Relaxed structures from a DFT study of Fe on W's site beside a vacancy of S in free-standing monolayer 2H-WS2

They can include metastable forms and reference structures, such as a clean host or a free molecule. Learned potentials proposed many of the starting structures, and made any amorphous part.

A slab (FeS71W35, charge +1, net moment 3 μB), relaxed in HSE06:
107
Lattice="18.9535 0 0 -9.4768 16.4142 0 0 0 19" pbc="T T F"
S 3.186 1.832 7.908
S 15.78 1.832 7.948
S -0.037 1.874 7.903
S -1.594 4.603 7.936
S 1.582 4.576 7.935
S -6.317 12.732 7.917
S 9.482 12.74 7.908
S 6.304 12.756 7.936
S -4.709 15.52 7.917
S 4.693 15.493 7.937
S 7.833 15.509 7.903
S 6.333 1.828 7.968
S 9.478 1.827 7.976
S 12.624 1.829 7.968
S 4.752 4.559 7.957
S 7.903 4.56 7.977
S 11.054 4.561 7.981
S 14.205 4.566 7.968
S -3.166 7.304 7.969
S -0.001 7.308 7.956
S 3.164 7.297 7.957
S 6.324 7.292 7.97
S 9.479 7.29 7.977
S 12.633 7.293 7.976
S -4.739 10.023 7.966
S -1.581 10.033 7.963
S 1.578 10.031 7.961
S 4.739 10.025 7.958
S 7.905 10.019 7.958
S 11.06 10.015 7.968
S -3.158 12.766 7.959
S -0.003 12.767 7.963
S 3.147 12.761 7.956
S -1.573 15.506 7.966
S 1.568 15.504 7.969
S -8.027 15.577 8.227
W 3.224 0.004 9.445
Fe 18.668 0.164 9.375
W 11.086 13.62 9.444
W 9.473 0.002 9.533
W 12.629 0.002 9.523
W 1.601 2.73 9.461
W 4.739 2.731 9.511
W 7.901 2.737 9.535
W 11.055 2.735 9.537
W 14.211 2.738 9.519
W -1.569 2.785 9.482
W -0.004 5.477 9.504
W 3.162 5.467 9.508
W 6.319 5.469 9.529
W 9.476 5.472 9.54
W 12.635 5.473 9.537
W 15.789 5.476 9.523
W -1.579 8.211 9.523
W 1.582 8.206 9.517
W 4.741 8.206 9.521
W 7.9 8.208 9.53
W 11.057 8.204 9.536
W 14.212 8.209 9.533
W -6.313 10.941 9.525
W -3.163 10.943 9.521
W -0.001 10.944 9.522
W 3.161 10.941 9.518
W 6.323 10.942 9.509
W 9.481 10.945 9.512
W -4.756 13.689 9.499
W -1.581 13.682 9.521
W 1.576 13.676 9.523
W 4.731 13.679 9.505
W 7.912 13.663 9.462
W -3.155 16.411 9.525
W 6.28 16.381 9.482
S 0.015 1.759 10.958
S 3.133 1.768 11.043
S 15.818 1.81 11.04
S 1.578 4.535 11.046
S 6.338 12.78 11.047
S 9.513 12.818 11.043
S 7.959 15.521 10.959
S 6.311 1.822 11.081
S 9.476 1.822 11.097
S 12.642 1.823 11.087
S 4.73 4.55 11.076
S -1.572 4.567 11.073
S 7.893 4.56 11.096
S 11.057 4.559 11.097
S 14.22 4.554 11.087
S -3.156 7.298 11.085
S 0.005 7.292 11.074
S 3.159 7.287 11.075
S 6.316 7.296 11.086
S 9.475 7.298 11.096
S 12.637 7.296 11.097
S -4.738 10.037 11.088
S -1.581 10.035 11.081
S 1.582 10.029 11.077
S 4.745 10.035 11.075
S 7.901 10.043 11.077
S 11.054 10.038 11.082
S -6.328 12.795 11.065
S -3.176 12.777 11.066
S -0.004 12.766 11.081
S 3.164 12.764 11.075
S -4.769 15.497 11.065
S -1.584 15.499 11.088
S 1.578 15.499 11.085
S 4.735 15.492 11.074

A slab (FeS71W35, charge +1, net moment 1 μB), relaxed in HSE06:
107
Lattice="18.9535 0 0 -9.4768 16.4142 0 0 0 19" pbc="T T F"
S 3.183 1.818 7.926
S 15.77 1.838 7.936
S -0.027 1.876 7.891
S -1.594 4.6 7.937
S 1.585 4.581 7.937
S -6.318 12.736 7.915
S 9.494 12.748 7.925
S 6.302 12.751 7.936
S -4.712 15.518 7.915
S 4.696 15.495 7.937
S 7.839 15.5 7.891
S 6.329 1.83 7.979
S 9.475 1.828 7.986
S 12.619 1.829 7.972
S 4.752 4.556 7.97
S 7.901 4.56 7.991
S 11.05 4.563 7.991
S 14.202 4.571 7.973
S -3.168 7.305 7.975
S 0 7.307 7.963
S 3.166 7.297 7.97
S 6.325 7.291 7.984
S 9.478 7.291 7.991
S 12.631 7.295 7.986
S -4.742 10.024 7.973
S -1.58 10.031 7.968
S 1.58 10.031 7.969
S 4.74 10.023 7.97
S 7.907 10.021 7.97
S 11.056 10.018 7.978
S -3.154 12.764 7.959
S -0.001 12.767 7.968
S 3.148 12.761 7.963
S -1.576 15.508 7.973
S 1.567 15.505 7.975
S -8.019 15.573 8.149
Fe 18.689 0.153 9.319
W -7.839 13.653 9.444
W -6.267 16.377 9.445
W 9.472 0.002 9.54
W 12.63 0.001 9.526
W 1.594 2.738 9.462
W 4.736 2.726 9.522
W 7.898 2.734 9.547
W 11.053 2.736 9.545
W 14.211 2.738 9.519
W -1.58 2.77 9.472
W -3.163 5.476 9.526
W -0.003 5.472 9.508
W 3.161 5.464 9.519
W 6.316 5.468 9.544
W 12.634 5.473 9.545
W -1.58 8.21 9.529
W 1.582 8.206 9.526
W 4.741 8.205 9.535
W 7.9 8.21 9.544
W 11.058 8.207 9.547
W 14.211 8.21 9.54
W -6.316 10.949 9.531
W -3.162 10.943 9.524
W -0.001 10.944 9.528
W 3.161 10.941 9.526
W 6.325 10.944 9.518
W 9.484 10.95 9.522
W -4.758 13.689 9.495
W -1.581 13.681 9.524
W 1.577 13.678 9.529
W 4.737 13.681 9.507
W 7.903 13.665 9.462
W -3.164 16.41 9.531
W 6.288 16.397 9.472
W 9.475 5.472 9.553
S 0.021 1.721 10.938
S 7.997 15.535 10.938
S 3.119 1.744 11.037
S 15.818 1.81 11.039
S 9.526 12.841 11.036
S 6.306 1.818 11.092
S 9.476 1.82 11.106
S 12.644 1.821 11.091
S 1.574 4.531 11.055
S 4.725 4.545 11.09
S -1.57 4.55 11.07
S 7.892 4.558 11.109
S 11.058 4.558 11.108
S 14.222 4.553 11.091
S -3.155 7.295 11.091
S 0.002 7.287 11.08
S 3.157 7.286 11.085
S 6.315 7.297 11.101
S 9.476 7.3 11.108
S 12.639 7.297 11.106
S -4.739 10.041 11.092
S -1.582 10.034 11.086
S 1.581 10.03 11.085
S 4.745 10.038 11.085
S 7.903 10.05 11.089
S 11.055 10.044 11.092
S -6.324 12.809 11.07
S -3.179 12.778 11.068
S -0.004 12.767 11.086
S 3.167 12.768 11.079
S 6.34 12.786 11.054
S -4.779 15.486 11.07
S -1.589 15.497 11.092
S 1.581 15.499 11.091
S 4.751 15.499 11.07

A slab (FeS71W35), relaxed in HSE06:
107
Lattice="18.9535 0 0 -9.4768 16.4142 0 0 0 19" pbc="T T F"
S 3.13 1.838 7.93
S 15.823 1.838 7.929
S -1.589 4.549 7.912
S 1.59 4.549 7.913
S 0 7.308 7.942
S -6.312 12.757 7.943
S 6.311 12.757 7.942
S 9.477 12.751 7.929
S -7.916 15.497 7.897
S -4.735 15.503 7.94
S 4.735 15.502 7.939
S 7.917 15.496 7.896
S 0 1.664 8.003
S 6.309 1.835 7.968
S 9.476 1.833 7.984
S 12.644 1.835 7.967
S 4.739 4.557 7.975
S 7.896 4.561 7.99
S 11.057 4.561 7.99
S 14.214 4.557 7.974
S -3.164 7.287 7.967
S 3.164 7.286 7.968
S 6.319 7.29 7.984
S 9.476 7.29 7.99
S 12.634 7.29 7.984
S -4.741 10.025 7.972
S -1.582 10.034 7.962
S 1.582 10.034 7.962
S 4.74 10.024 7.972
S 7.897 10.022 7.973
S 11.057 10.022 7.973
S -3.156 12.766 7.96
S 0 12.772 7.965
S 3.156 12.766 7.959
S -1.579 15.511 7.968
S 1.578 15.511 7.967
Fe 9.476 16.243 9.299
W -1.484 2.757 9.434
W 1.483 2.757 9.434
W 3.129 0.006 9.464
W 6.304 0.007 9.516
W 9.477 0.004 9.531
W 12.649 0.007 9.515
W 15.824 0.005 9.463
W 4.709 2.732 9.516
W 7.886 2.734 9.541
W 11.067 2.734 9.541
W 14.244 2.732 9.515
W -3.14 5.452 9.52
W 0 5.457 9.476
W 3.14 5.452 9.521
W 6.309 5.469 9.543
W 12.644 5.469 9.542
W -4.735 8.202 9.534
W -1.579 8.203 9.513
W 1.579 8.203 9.514
W 4.734 8.202 9.535
W 7.896 8.207 9.543
W 11.058 8.207 9.542
W -6.322 10.949 9.523
W -3.161 10.945 9.522
W 0 10.944 9.52
W 3.16 10.945 9.522
W 6.322 10.949 9.523
W 9.477 10.951 9.518
W -7.904 13.701 9.468
W -4.747 13.683 9.505
W -1.583 13.683 9.521
W 1.583 13.683 9.521
W 4.747 13.683 9.504
W 7.904 13.701 9.468
W 9.477 5.469 9.55
S -8.019 15.622 10.91
S 8.019 15.622 10.91
S 3.03 1.831 11.024
S 15.923 1.831 11.023
S 9.476 12.81 11.046
S -4.778 15.516 11.048
S 4.778 15.516 11.047
S 6.284 1.819 11.085
S 9.477 1.822 11.095
S 12.67 1.818 11.084
S -1.513 4.508 11.054
S 1.512 4.508 11.055
S 4.712 4.543 11.086
S 14.241 4.543 11.085
S 7.888 4.555 11.103
S 11.066 4.555 11.103
S -3.142 7.278 11.08
S 0 7.273 11.056
S 3.142 7.278 11.08
S 6.309 7.296 11.1
S 9.477 7.298 11.104
S 12.644 7.295 11.099
S -4.74 10.038 11.084
S -1.579 10.027 11.076
S 1.578 10.027 11.076
S 4.739 10.038 11.084
S 7.899 10.047 11.087
S 11.054 10.047 11.087
S -6.342 12.8 11.059
S -3.17 12.776 11.074
S 0 12.77 11.077
S 3.17 12.776 11.074
S 6.341 12.8 11.059
S -1.592 15.507 11.08
S 1.593 15.507 11.079

A slab (FeS71W35, net moment 2 μB), relaxed in HSE06:
107
Lattice="18.9535 0 0 -9.4768 16.4142 0 0 0 19" pbc="T T F"
S 3.168 1.844 7.902
S 15.786 1.844 7.902
S -1.596 4.553 7.912
S 1.596 4.553 7.912
S 0 7.298 7.948
S -6.294 12.745 7.94
S 6.294 12.745 7.94
S 9.477 12.766 7.95
S -7.886 15.468 7.901
S -4.72 15.497 7.926
S 4.72 15.497 7.926
S 7.886 15.468 7.901
S 0 1.674 8.04
S 6.321 1.838 7.956
S 9.477 1.834 7.971
S 12.632 1.838 7.956
S 4.746 4.569 7.964
S 7.899 4.568 7.979
S 11.054 4.568 7.98
S 14.207 4.569 7.964
S -3.162 7.29 7.965
S 3.162 7.29 7.965
S 6.32 7.297 7.98
S 9.477 7.297 7.986
S 12.633 7.297 7.98
S -4.736 10.022 7.972
S -1.58 10.028 7.962
S 1.579 10.028 7.962
S 4.736 10.022 7.972
S 7.897 10.027 7.974
S 11.056 10.027 7.974
S -3.15 12.76 7.957
S 0 12.765 7.96
S 3.149 12.76 7.957
S -1.574 15.507 7.956
S 1.574 15.507 7.956
W -1.542 2.737 9.417
W 1.542 2.736 9.417
Fe 9.476 16.197 9.379
W 3.173 0.037 9.451
W 6.314 0.005 9.504
W 9.477 0.004 9.52
W 12.639 0.005 9.504
W 15.781 0.037 9.451
W 4.724 2.741 9.503
W 7.892 2.739 9.529
W 11.061 2.739 9.529
W 14.23 2.741 9.504
W 0 5.448 9.483
W -3.147 5.458 9.516
W 3.147 5.458 9.516
W 6.315 5.474 9.535
W 9.477 5.473 9.542
W 12.638 5.474 9.535
W -4.733 8.201 9.533
W -1.578 8.199 9.516
W 1.578 8.199 9.516
W 4.733 8.201 9.533
W 7.895 8.211 9.54
W 11.058 8.211 9.54
W -6.316 10.945 9.525
W -3.155 10.942 9.522
W 0 10.94 9.519
W 3.155 10.942 9.522
W 6.316 10.945 9.526
W 9.477 10.953 9.523
W -7.86 13.684 9.48
W -4.736 13.68 9.502
W -1.579 13.682 9.516
W 1.578 13.682 9.516
W 4.736 13.68 9.502
W 7.859 13.684 9.48
S -7.957 15.594 10.938
S 7.956 15.594 10.938
S 3.072 1.833 11.026
S 15.882 1.833 11.026
S -1.533 4.497 11.041
S 1.533 4.496 11.041
S 9.477 12.815 11.043
S -4.763 15.52 11.043
S 4.762 15.52 11.043
S 6.295 1.822 11.071
S 9.477 1.823 11.084
S 12.658 1.822 11.071
S 4.722 4.55 11.078
S 14.232 4.55 11.078
S 7.892 4.557 11.095
S 11.062 4.557 11.095
S -3.144 7.277 11.081
S 0 7.265 11.059
S 3.144 7.276 11.081
S 6.311 7.296 11.096
S 9.477 7.3 11.099
S 12.642 7.296 11.096
S -4.733 10.033 11.085
S -1.576 10.024 11.077
S 1.576 10.023 11.077
S 4.733 10.033 11.085
S 7.899 10.047 11.089
S 11.054 10.047 11.089
S -6.314 12.787 11.07
S -3.161 12.775 11.072
S 0 12.769 11.074
S 3.16 12.775 11.072
S 6.313 12.787 11.07
S -1.588 15.508 11.071
S 1.588 15.508 11.072

A slab (FeS71W35, net moment 4 μB), relaxed in HSE06:
107
Lattice="18.9535 0 0 -9.4768 16.4142 0 0 0 19" pbc="T T F"
S 3.198 1.841 7.926
S 15.756 1.841 7.927
S -1.612 4.569 7.935
S 1.611 4.569 7.935
S -7.793 15.425 7.879
S 7.793 15.425 7.88
S 6.333 1.838 7.979
S 9.477 1.834 7.994
S 12.62 1.838 7.979
S 4.754 4.575 7.99
S 7.902 4.571 8.002
S 11.051 4.571 8.002
S 14.199 4.575 7.99
S -3.165 7.296 7.989
S 0 7.29 7.98
S 3.165 7.296 7.989
S 6.322 7.301 8.002
S 9.477 7.302 8.007
S 12.631 7.301 8.002
S -4.729 10.018 7.994
S -1.576 10.023 7.987
S 1.576 10.023 7.987
S 4.729 10.018 7.994
S 7.897 10.031 7.993
S 11.056 10.031 7.993
S -6.272 12.726 7.961
S 6.272 12.726 7.961
S -3.139 12.754 7.979
S 0 12.759 7.985
S 3.139 12.754 7.979
S 9.477 12.781 7.977
S -4.693 15.493 7.954
S -1.566 15.501 7.979
S 1.566 15.501 7.979
S 4.693 15.493 7.955
S -0.001 1.678 8.224
Fe 9.477 16.129 9.373
W 3.196 0.025 9.475
W 6.332 0.003 9.529
W 9.477 0.002 9.545
W 12.621 0.003 9.53
W 15.758 0.025 9.476
W 4.742 2.743 9.529
W 14.211 2.743 9.53
W 1.614 2.774 9.454
W 17.339 2.775 9.454
W 0 5.443 9.516
W -3.156 5.473 9.545
W 3.156 5.472 9.545
W -1.58 8.198 9.543
W 1.579 8.198 9.543
W -6.309 10.936 9.546
W -3.15 10.937 9.547
W 0 10.935 9.546
W 3.15 10.937 9.548
W 6.308 10.936 9.547
W 9.477 10.958 9.54
W -7.826 13.684 9.499
W -4.721 13.67 9.525
W -1.574 13.677 9.541
W 1.573 13.677 9.542
W 4.721 13.67 9.526
W 7.826 13.684 9.5
W 7.898 2.742 9.553
W 11.055 2.742 9.553
W 6.322 5.479 9.559
W 9.477 5.478 9.564
W 12.631 5.479 9.559
W -4.735 8.202 9.557
W 4.735 8.202 9.557
W 7.897 8.216 9.561
W 11.056 8.216 9.561
S 9.477 12.829 11.047
S -7.875 15.531 11.015
S 7.874 15.531 11.017
S 3.109 1.827 11.056
S 6.309 1.823 11.097
S 9.477 1.824 11.109
S 12.644 1.823 11.097
S 15.845 1.827 11.056
S -1.556 4.52 11.079
S 1.556 4.519 11.078
S 4.734 4.556 11.102
S 7.896 4.561 11.119
S 11.057 4.562 11.119
S 14.219 4.556 11.102
S -3.151 7.286 11.11
S 0 7.263 11.086
S 3.15 7.285 11.11
S 6.317 7.301 11.12
S 9.477 7.305 11.121
S 12.636 7.301 11.12
S -4.73 10.03 11.109
S -1.575 10.02 11.106
S 1.574 10.02 11.106
S 4.73 10.03 11.11
S 7.902 10.052 11.109
S 11.052 10.052 11.109
S -6.297 12.769 11.091
S -3.152 12.768 11.099
S 0 12.764 11.102
S 3.152 12.768 11.099
S 6.297 12.769 11.092
S -4.739 15.515 11.065
S -1.58 15.504 11.099
S 1.58 15.504 11.1
S 4.738 15.515 11.066

A slab (FeS71W35, net moment 2 μB), relaxed in HSE06:
107
Lattice="18.9535 0 0 -9.4768 16.4142 0 0 0 19" pbc="T T F"
S 3.189 1.848 7.908
S 15.764 1.849 7.908
S -1.604 4.557 7.925
S 1.604 4.557 7.925
S -6.286 12.737 7.937
S 6.285 12.737 7.937
S 9.477 12.759 7.947
S -7.861 15.457 7.897
S -4.714 15.496 7.932
S 4.713 15.496 7.932
S 7.861 15.457 7.897
S 6.328 1.837 7.964
S 9.477 1.832 7.978
S 12.626 1.838 7.964
S 4.751 4.573 7.974
S 7.901 4.568 7.986
S 11.053 4.568 7.986
S 14.203 4.573 7.974
S -3.163 7.292 7.974
S 0 7.287 7.965
S 3.163 7.292 7.973
S 6.32 7.298 7.985
S 9.477 7.297 7.989
S 12.633 7.298 7.985
S -4.733 10.019 7.976
S -1.578 10.023 7.97
S 1.577 10.023 7.97
S 4.733 10.019 7.976
S 7.895 10.025 7.974
S 11.058 10.025 7.974
S -3.146 12.757 7.962
S 0 12.762 7.967
S 3.146 12.757 7.962
S -1.572 15.504 7.963
S 1.571 15.504 7.963
S 0 1.648 8.175
Fe 9.477 16.074 9.335
W 1.597 2.752 9.44
W 17.356 2.752 9.44
W 3.185 0.041 9.456
W 6.319 0.002 9.512
W 9.477 0.002 9.528
W 12.635 0.002 9.512
W 15.768 0.042 9.456
W 4.736 2.743 9.515
W 7.896 2.739 9.537
W 11.057 2.739 9.537
W 14.217 2.743 9.515
W 0 5.441 9.503
W -3.153 5.467 9.529
W 3.153 5.467 9.529
W 6.32 5.477 9.543
W 9.477 5.475 9.547
W 12.634 5.477 9.543
W -4.735 8.202 9.539
W -1.579 8.197 9.527
W 1.579 8.197 9.527
W 4.735 8.202 9.539
W 7.896 8.212 9.543
W 11.057 8.212 9.543
W -6.313 10.941 9.527
W -3.154 10.939 9.529
W 0 10.937 9.528
W 3.154 10.939 9.528
W 6.313 10.941 9.527
W 9.477 10.949 9.521
W -7.85 13.673 9.477
W -4.735 13.675 9.506
W -1.577 13.68 9.523
W 1.577 13.68 9.523
W 4.734 13.675 9.505
W 7.85 13.673 9.477
S -7.961 15.578 10.937
S 7.961 15.578 10.937
S 3.102 1.828 11.045
S 15.851 1.828 11.045
S 9.477 12.811 11.037
S -4.761 15.516 11.048
S 4.761 15.516 11.048
S 6.305 1.82 11.08
S 9.477 1.822 11.092
S 12.648 1.82 11.08
S -1.553 4.509 11.061
S 1.553 4.509 11.061
S 4.731 4.555 11.087
S 7.895 4.559 11.102
S 11.058 4.558 11.102
S 14.222 4.555 11.087
S -3.15 7.284 11.092
S 0 7.263 11.071
S 3.149 7.284 11.092
S 6.315 7.3 11.102
S 9.477 7.302 11.103
S 12.638 7.299 11.102
S -4.734 10.033 11.09
S -1.576 10.023 11.086
S 1.576 10.023 11.086
S 4.734 10.033 11.09
S 7.9 10.047 11.09
S 11.054 10.047 11.09
S -6.312 12.782 11.073
S -3.161 12.772 11.077
S 0 12.767 11.082
S 3.16 12.772 11.077
S 6.312 12.782 11.073
S -1.586 15.505 11.08
S 1.586 15.505 11.08

A slab (FeS71W35, charge -1, net moment 1 μB), relaxed in r2SCAN+rVV10:
107
Lattice="19.0199 0 0 -9.5099 16.4717 0 0 0 19" pbc="T T F"
S 3.167 1.849 7.912
S 15.854 1.846 7.914
S -1.591 4.556 7.919
S 1.592 4.556 7.919
S 0 7.324 7.948
S -6.323 12.795 7.937
S 6.321 12.793 7.937
S 9.51 12.806 7.935
S -7.919 15.536 7.895
S 7.914 15.532 7.891
S -4.742 15.554 7.929
S 4.74 15.552 7.93
S 6.338 1.843 7.963
S 9.51 1.839 7.98
S 12.683 1.842 7.964
S 4.758 4.581 7.97
S 7.925 4.579 7.987
S 11.096 4.579 7.987
S 14.263 4.579 7.97
S -3.17 7.31 7.967
S 3.17 7.311 7.967
S 6.34 7.319 7.982
S 9.51 7.318 7.988
S 12.68 7.318 7.983
S -4.752 10.056 7.971
S -1.586 10.064 7.963
S 1.584 10.063 7.963
S 4.751 10.056 7.971
S 7.923 10.06 7.971
S 11.096 10.06 7.971
S -3.163 12.807 7.958
S -0.001 12.811 7.963
S 3.161 12.806 7.958
S -1.582 15.562 7.962
S 1.581 15.561 7.963
S 0.001 1.619 8.056
Fe 9.503 16.196 9.314
W -1.52 2.741 9.438
W 1.523 2.742 9.438
W 3.176 0.033 9.459
W 6.331 0.002 9.514
W 9.51 0.002 9.531
W 12.688 0.001 9.515
W 15.843 0.028 9.46
W 4.733 2.748 9.514
W 7.917 2.745 9.541
W 11.103 2.744 9.541
W 14.288 2.746 9.514
W -3.151 5.472 9.523
W 0 5.471 9.491
W 3.151 5.473 9.523
W 6.333 5.49 9.544
W 12.687 5.49 9.544
W -4.748 8.229 9.538
W -1.582 8.228 9.521
W 1.582 8.228 9.521
W 4.747 8.229 9.538
W 7.923 8.239 9.544
W 11.097 8.239 9.544
W -6.338 10.986 9.525
W -3.168 10.98 9.526
W -0.001 10.979 9.525
W 3.166 10.98 9.527
W 6.337 10.984 9.526
W 9.509 10.992 9.52
W -7.905 13.746 9.473
W -4.757 13.728 9.505
W -1.586 13.729 9.523
W 1.584 13.729 9.523
W 4.755 13.726 9.506
W 7.902 13.745 9.473
W 9.51 5.49 9.551
S -8.017 15.661 10.924
S 8.013 15.655 10.927
S 3.069 1.836 11.037
S 15.953 1.834 11.036
S 9.509 12.862 11.044
S 6.311 1.825 11.087
S 9.51 1.827 11.1
S 12.71 1.825 11.087
S -1.528 4.509 11.061
S 1.529 4.511 11.061
S 4.732 4.563 11.09
S 7.917 4.572 11.108
S 11.103 4.571 11.108
S 14.289 4.562 11.09
S -3.153 7.3 11.09
S 0 7.294 11.07
S 3.152 7.3 11.09
S 6.332 7.322 11.105
S 9.51 7.326 11.109
S 12.688 7.322 11.105
S -4.753 10.07 11.091
S -1.584 10.06 11.086
S 1.582 10.059 11.086
S 4.751 10.07 11.092
S 7.927 10.085 11.093
S 11.092 10.085 11.092
S -6.352 12.84 11.069
S -3.178 12.819 11.08
S -0.001 12.813 11.086
S 3.175 12.818 11.081
S 6.349 12.838 11.07
S -4.788 15.57 11.055
S -1.597 15.56 11.085
S 1.595 15.56 11.085
S 4.786 15.568 11.055

A slab (FeS71W35, charge -1, net moment 3 μB), relaxed in r2SCAN+rVV10:
107
Lattice="19.0199 0 0 -9.5099 16.4717 0 0 0 19" pbc="T T F"
S 3.177 1.841 7.913
S 15.842 1.841 7.913
S -1.596 4.559 7.916
S 1.596 4.559 7.916
S -7.873 15.521 7.886
S 7.873 15.521 7.886
S -4.726 15.552 7.942
S 4.726 15.552 7.942
S 0 1.703 7.964
S 6.344 1.841 7.967
S 9.51 1.839 7.982
S 12.676 1.841 7.966
S 4.762 4.581 7.971
S 7.927 4.583 7.989
S 11.093 4.583 7.989
S 14.258 4.582 7.971
S -3.172 7.311 7.971
S 0 7.32 7.953
S 3.172 7.311 7.971
S 6.342 7.324 7.988
S 9.51 7.327 7.994
S 12.678 7.325 7.988
S -4.75 10.056 7.98
S -1.584 10.06 7.971
S 1.584 10.06 7.971
S 4.75 10.056 7.98
S 7.926 10.072 7.982
S 11.094 10.072 7.982
S -6.314 12.793 7.955
S -3.157 12.802 7.966
S 0 12.806 7.971
S 3.157 12.802 7.966
S 6.313 12.793 7.955
S 9.51 12.838 7.962
S -1.576 15.557 7.967
S 1.576 15.557 7.967
W -1.529 2.729 9.424
W 1.528 2.729 9.425
Fe 9.511 16.43 9.383
W 3.184 0.025 9.47
W 6.344 0.002 9.521
W 9.51 0.001 9.536
W 12.676 0.002 9.52
W 15.836 0.025 9.469
W 4.738 2.748 9.516
W 7.92 2.748 9.544
W 11.1 2.748 9.544
W 14.282 2.748 9.515
W -3.154 5.47 9.522
W 0 5.463 9.489
W 3.154 5.471 9.523
W 6.335 5.493 9.547
W 12.684 5.493 9.547
W -4.747 8.228 9.544
W -1.582 8.223 9.527
W 1.582 8.223 9.527
W 4.747 8.228 9.544
W -6.334 10.983 9.537
W -3.164 10.977 9.536
W 0 10.974 9.533
W 3.163 10.977 9.536
W 6.334 10.983 9.537
W 9.51 11.007 9.533
W -4.744 13.726 9.518
W -1.582 13.726 9.531
W 1.582 13.726 9.531
W 4.744 13.726 9.517
W -7.885 13.76 9.494
W 7.884 13.76 9.494
W 9.51 5.495 9.555
W 7.923 8.246 9.552
W 11.096 8.246 9.552
S 3.077 1.833 11.037
S 15.943 1.833 11.036
S -7.94 15.628 11
S 7.94 15.628 10.999
S 6.315 1.829 11.09
S 9.51 1.83 11.103
S 12.705 1.829 11.09
S -1.532 4.496 11.051
S 1.532 4.496 11.051
S 4.734 4.564 11.092
S 7.918 4.575 11.111
S 11.102 4.575 11.111
S 14.286 4.563 11.092
S -3.153 7.294 11.094
S 0 7.283 11.073
S 3.152 7.295 11.095
S 6.333 7.324 11.111
S 9.51 7.33 11.114
S 12.686 7.323 11.11
S -4.748 10.065 11.101
S -1.581 10.052 11.095
S 1.581 10.052 11.095
S 4.748 10.065 11.101
S 7.928 10.091 11.103
S 11.091 10.091 11.103
S -6.335 12.832 11.082
S -3.168 12.814 11.092
S 0 12.808 11.095
S 3.168 12.814 11.092
S 6.334 12.832 11.082
S 9.51 12.884 11.054
S -4.768 15.573 11.062
S -1.59 15.559 11.093
S 1.59 15.559 11.093
S 4.768 15.573 11.062

A slab (FeS71W35, charge -1, net moment 5 μB), relaxed in r2SCAN+rVV10:
107
Lattice="19.0199 0 0 -9.5099 16.4717 0 0 0 19" pbc="T T F"
S 3.186 1.838 7.923
S 15.835 1.838 7.924
S -1.614 4.612 7.922
S 1.613 4.61 7.922
S -7.846 15.487 7.873
S 7.842 15.486 7.872
S 6.346 1.841 7.977
S 9.51 1.837 7.994
S 12.674 1.842 7.977
S 4.763 4.586 7.986
S 7.927 4.581 8.001
S 11.092 4.581 8.001
S 14.256 4.586 7.987
S -3.177 7.33 7.986
S -0.001 7.338 7.971
S 3.176 7.33 7.986
S 6.341 7.322 8.001
S 9.509 7.32 8.006
S 12.678 7.322 8.001
S -4.751 10.058 7.992
S -1.585 10.068 7.986
S 1.583 10.068 7.985
S 4.75 10.058 7.992
S 7.923 10.057 7.994
S 11.097 10.056 7.994
S -6.318 12.781 7.965
S -3.158 12.802 7.979
S -0.001 12.809 7.985
S 3.157 12.802 7.979
S 6.317 12.78 7.964
S 9.51 12.793 7.968
S -4.721 15.543 7.953
S 4.72 15.544 7.953
S -1.576 15.556 7.981
S 1.575 15.556 7.981
S -0.002 1.742 8.161
W -1.59 2.814 9.439
W 1.59 2.811 9.438
Fe 9.506 16.261 9.383
W 3.182 0.002 9.472
W 6.344 0.002 9.533
W 9.51 0.001 9.549
W 12.675 0.002 9.533
W 15.838 0.001 9.472
W 4.744 2.746 9.528
W 14.277 2.746 9.529
W -3.163 5.499 9.544
W 0 5.486 9.509
W 3.162 5.498 9.543
W -1.586 8.237 9.544
W 1.585 8.237 9.544
W -0.001 10.981 9.549
W 9.51 10.981 9.547
W -7.905 13.71 9.507
W -4.747 13.72 9.53
W -1.583 13.726 9.546
W 1.582 13.726 9.545
W 4.747 13.72 9.529
W 7.904 13.709 9.507
W 7.921 2.746 9.555
W 11.099 2.747 9.556
W 6.337 5.492 9.56
W 9.51 5.491 9.567
W 12.682 5.493 9.56
W -4.752 8.235 9.559
W 4.751 8.235 9.559
W 7.923 8.236 9.564
W 11.096 8.236 9.564
W -6.332 10.976 9.551
W -3.166 10.98 9.551
W 3.164 10.979 9.55
W 6.331 10.977 9.55
S 3.083 1.831 11.042
S 15.939 1.831 11.043
S -7.933 15.601 11.013
S 7.931 15.597 11.015
S 6.318 1.828 11.103
S 9.51 1.828 11.116
S 12.702 1.828 11.103
S 1.551 4.547 11.079
S -1.553 4.55 11.08
S 4.74 4.565 11.104
S 7.919 4.572 11.124
S 11.1 4.572 11.124
S 14.28 4.566 11.105
S -3.161 7.317 11.115
S -0.001 7.303 11.091
S 3.16 7.316 11.115
S 6.334 7.321 11.125
S 9.509 7.323 11.128
S 12.685 7.321 11.126
S -4.75 10.069 11.118
S -1.582 10.063 11.112
S 1.581 10.063 11.112
S 4.748 10.068 11.118
S 7.924 10.076 11.117
S 11.095 10.075 11.118
S -6.339 12.82 11.096
S -3.171 12.816 11.107
S 0 12.813 11.11
S 3.17 12.816 11.106
S 6.337 12.819 11.096
S 9.51 12.837 11.078
S -4.771 15.568 11.071
S -1.591 15.559 11.106
S 1.59 15.559 11.106
S 4.77 15.569 11.07
